Relaxed structures: Zr4V4RuNi3

One point defect at a time was put into Zr4V4RuNi3: Ru-on-Zr antisite (next to 6 Ni, 1 Ru, 5 V and 4 Zr); H interstitial. The perfect cell has 36 atoms. Its lattice was held, and the atoms relaxed.

Zr4V4RuNi3 (Amm2), relaxed in r2SCAN:
{"group": "Amm2", "cell": {"a": 8.221, "b": 5.136, "c": 8.787}, "sites": [["Ni", "2b", 0.5, 0, 0.1635], ["Ni", "4e", 0.5, 0.2475, 0.9184], ["Ru", "2a", 0, 0, 0.4993], ["V", "4c", 0.2613, 0, 0.3329], ["V", "4d", 0, 0.2484, 0.745], ["Zr", "4c", 0.1947, 0, 0], ["Zr", "4c", 0.3174, 0, 0.6684]]}

Zr4V4RuNi3 (Amm2), relaxed in PBEsol:
{"group": "Amm2", "cell": {"a": 8.179, "b": 5.081, "c": 8.71}, "sites": [["Ni", "2b", 0.5, 0, 0.1629], ["Ni", "4e", 0.5, 0.2475, 0.9177], ["Ru", "2a", 0, 0, 0.5002], ["V", "4c", 0.261, 0, 0.3328], ["V", "4d", 0, 0.2483, 0.746], ["Zr", "4c", 0.194, 0, 0.0001], ["Zr", "4c", 0.3176, 0, 0.668]]}

Zr4V4RuNi3 (Amm2), relaxed in r2SCAN+rVV10:
{"group": "Amm2", "cell": {"a": 8.199, "b": 5.121, "c": 8.759}, "sites": [["Ni", "2b", 0.5, 0, 0.8367], ["Ni", "4e", 0.5, 0.2473, 0.0816], ["Ru", "2a", 0, 0, 0.5006], ["V", "4c", 0.2614, 0, 0.6671], ["V", "4d", 0, 0.2484, 0.2549], ["Zr", "4c", 0.1949, 0, 0], ["Zr", "4c", 0.3177, 0, 0.3317]]}

A neutral Ru-on-Zr antisite (next to 6 Ni, 1 Ru, 5 V and 4 Zr) in Zr4V4RuNi3 (Amm2), 36-atom cell, relaxed in r2SCAN:
36
Lattice="8.2214 0 0 0 0 8.7874 0 -7.7046 -4.3937" pbc="T T T"
Zr 2.598 -5.137 -2.916
Zr 5.602 -5.13 -2.913
V 0.024 -6.405 -2.248
Ni 4.146 -6.382 -0.746
Ni 4.114 -3.843 -0.734
Ni 4.138 -1.266 -0.71
Zr 1.64 -5.197 0.033
Zr 6.641 -5.152 0.012
Ru 0.027 -2.567 -0.006
Ni 4.144 -5.119 1.419
Zr 2.598 -2.568 1.478
Zr 5.602 -2.574 1.481
Ni 4.11 0 1.451
V 8.197 -6.449 2.145
V 0.024 -1.3 2.146
V 0.032 -3.868 2.165
V 2.193 -5.203 2.883
V 6.097 -5.15 2.92
V 6.086 0 2.925
V 2.168 0 3.016
Ni 4.146 -1.323 3.647
Ni 4.138 -6.439 3.683
Ni 4.114 -3.861 3.66
Ru 0.027 -5.138 4.388
Zr 6.641 -2.553 4.406
Zr 1.64 -2.508 4.427
Ru 8.162 0 4.374
Ni 4.144 -2.586 5.813
Zr 5.325 0 5.86
Ru 2.36 0 5.991
V 8.197 -1.256 6.539
V 0.032 -3.837 6.559
V 6.097 -2.554 7.314
V 2.193 -2.502 7.277
Zr 1.626 0 8.741
Zr 6.63 0 8.761

A neutral Ru-on-Zr antisite (next to 6 Ni, 1 Ru, 5 V and 4 Zr) in Zr4V4RuNi3 (Amm2), 36-atom cell, relaxed in PBEsol:
36
Lattice="8.1787 0 0 0 0 8.7102 0 -7.6215 -4.3551" pbc="T T T"
Zr 2.589 -5.082 -2.893
Zr 5.573 -5.075 -2.893
V 0.021 -6.338 -2.222
Ni 4.12 -6.318 -0.737
Ni 4.091 -3.804 -0.73
Zr 1.629 -5.138 0.032
Zr 6.609 -5.098 0.011
Ru 0.024 -2.543 0.001
Ni 4.119 -5.071 1.403
Ni 4.083 0 1.433
Zr 2.589 -2.539 1.462
Zr 5.573 -2.546 1.462
V 8.16 -6.379 2.134
V 0.021 -1.284 2.133
V 0.029 -3.822 2.154
V 2.171 -5.148 2.858
V 6.068 -5.094 2.894
V 6.054 0 2.894
V 2.15 0 2.996
Ni 4.115 -6.371 3.64
Ni 4.091 -3.817 3.625
Ni 4.12 -1.304 3.618
Ru 8.128 0 4.347
Ru 0.024 -5.079 4.356
Zr 1.629 -2.483 4.388
Zr 6.609 -2.523 4.366
Ni 4.119 -2.55 5.759
Zr 5.315 0 5.807
Ru 2.367 0 5.917
V 0.029 -3.799 6.509
V 8.16 -1.242 6.489
V 2.171 -2.473 7.214
V 6.068 -2.528 7.249
Ni 4.115 -1.25 7.995
Zr 1.617 0 8.668
Zr 6.598 0 8.688

A neutral Ru-on-Zr antisite (next to 6 Ni, 1 Ru, 5 V and 4 Zr) in Zr4V4RuNi3 (Amm2), 36-atom cell, relaxed in r2SCAN+rVV10:
36
Lattice="8.199 0 0 0 0 8.7593 0 -7.6815 -4.3796" pbc="T T T"
Zr 2.594 -5.122 -2.907
Zr 5.583 -5.115 -2.904
V 0.024 -6.386 -2.239
Ni 4.134 -6.363 -0.741
Ni 4.103 -3.833 -0.731
Ni 4.126 -1.261 -0.708
Zr 1.635 -5.179 0.031
Zr 6.621 -5.135 0.011
Ru 0.026 -2.559 -0.005
Ni 4.132 -5.104 1.414
Ni 4.099 0 1.445
Zr 2.594 -2.559 1.472
Zr 5.583 -2.567 1.475
V 8.175 -6.429 2.139
V 0.024 -1.295 2.14
V 0.032 -3.856 2.158
V 2.188 -5.189 2.872
V 6.08 -5.136 2.911
V 6.069 0 2.917
V 2.164 0 3.012
Ni 4.103 -3.849 3.649
Ni 4.134 -1.319 3.639
Ni 4.126 -6.421 3.671
Ru 0.026 -5.123 4.375
Zr 1.635 -2.502 4.411
Zr 6.621 -2.546 4.391
Ru 8.14 0 4.364
Ni 4.132 -2.577 5.794
Zr 5.314 0 5.841
Ru 2.363 0 5.963
V 0.032 -3.826 6.537
V 8.175 -1.252 6.519
V 2.188 -2.493 7.251
V 6.08 -2.545 7.29
Zr 1.622 0 8.714
Zr 6.609 0 8.734

A neutral H interstitial in Zr4V4RuNi3 (Amm2), 36-atom cell, relaxed in r2SCAN:
{"group": "Amm2", "cell": {"a": 8.221, "b": 15.409, "c": 8.787}, "sites": [["H", "2a", 0, 0, 0.5353], ["Ni", "2b", 0.5, 0, 0.8265], ["Ni", "4e", 0.5, 0.0828, 0.5795], ["Ni", "4e", 0.5, 0.0842, 0.0795], ["Ni", "4e", 0.5, 0.1665, 0.3247], ["Ni", "4e", 0.5, 0.2492, 0.0792], ["Ru", "2a", 0, 0, 0.1596], ["Ru", "4d", 0, 0.1676, 0.6617], ["V", "4c", 0.2615, 0, 0.9943], ["V", "4d", 0, 0.0841, 0.9057], ["V", "4d", 0, 0.0847, 0.4024], ["V", "4d", 0, 0.2495, 0.9062], ["V", "8f", 0.2611, 0.1668, 0.4936], ["Zr", "4c", 0.2002, 0, 0.6632], ["Zr", "4c", 0.3177, 0, 0.3278], ["Zr", "8f", 0.1946, 0.1669, 0.1609], ["Zr", "8f", 0.3174, 0.1667, 0.8296]]}

A neutral H interstitial in Zr4V4RuNi3 (Amm2), 36-atom cell, relaxed in PBEsol:
{"group": "Amm2", "cell": {"a": 8.179, "b": 15.243, "c": 8.71}, "sites": [["H", "2a", 0, 0, 0.5369], ["Ni", "2b", 0.5, 0, 0.8259], ["Ni", "4e", 0.5, 0.0828, 0.5789], ["Ni", "4e", 0.5, 0.0843, 0.079], ["Ni", "4e", 0.5, 0.1665, 0.3242], ["Ni", "4e", 0.5, 0.2493, 0.0786], ["Ru", "2a", 0, 0, 0.1604], ["Ru", "4d", 0, 0.1674, 0.6621], ["V", "4c", 0.261, 0, 0.9946], ["V", "4d", 0, 0.0841, 0.9064], ["V", "4d", 0, 0.0849, 0.4024], ["V", "4d", 0, 0.2492, 0.907], ["V", "8f", 0.2605, 0.1667, 0.4935], ["Zr", "4c", 0.2004, 0, 0.6637], ["Zr", "4c", 0.3175, 0, 0.3276], ["Zr", "8f", 0.1941, 0.1671, 0.1607], ["Zr", "8f", 0.3177, 0.1667, 0.8293]]}

A neutral H interstitial in Zr4V4RuNi3 (Amm2), 36-atom cell, relaxed in r2SCAN+rVV10:
{"group": "Amm2", "cell": {"a": 8.199, "b": 15.363, "c": 8.759}, "sites": [["H", "2a", 0, 0, 0.5357], ["Ni", "2b", 0.5, 0, 0.8264], ["Ni", "4e", 0.5, 0.0827, 0.5795], ["Ni", "4e", 0.5, 0.0843, 0.0794], ["Ni", "4e", 0.5, 0.1666, 0.3245], ["Ni", "4e", 0.5, 0.2492, 0.0792], ["Ru", "2a", 0, 0, 0.1597], ["Ru", "4d", 0, 0.1676, 0.6618], ["V", "4c", 0.2615, 0, 0.9945], ["V", "4d", 0, 0.0841, 0.9057], ["V", "4d", 0, 0.0847, 0.4025], ["V", "4d", 0, 0.2495, 0.9063], ["V", "8f", 0.2612, 0.1668, 0.4936], ["Zr", "4c", 0.2006, 0, 0.6633], ["Zr", "4c", 0.318, 0, 0.3278], ["Zr", "8f", 0.1948, 0.1669, 0.1608], ["Zr", "8f", 0.3177, 0.1667, 0.8295]]}
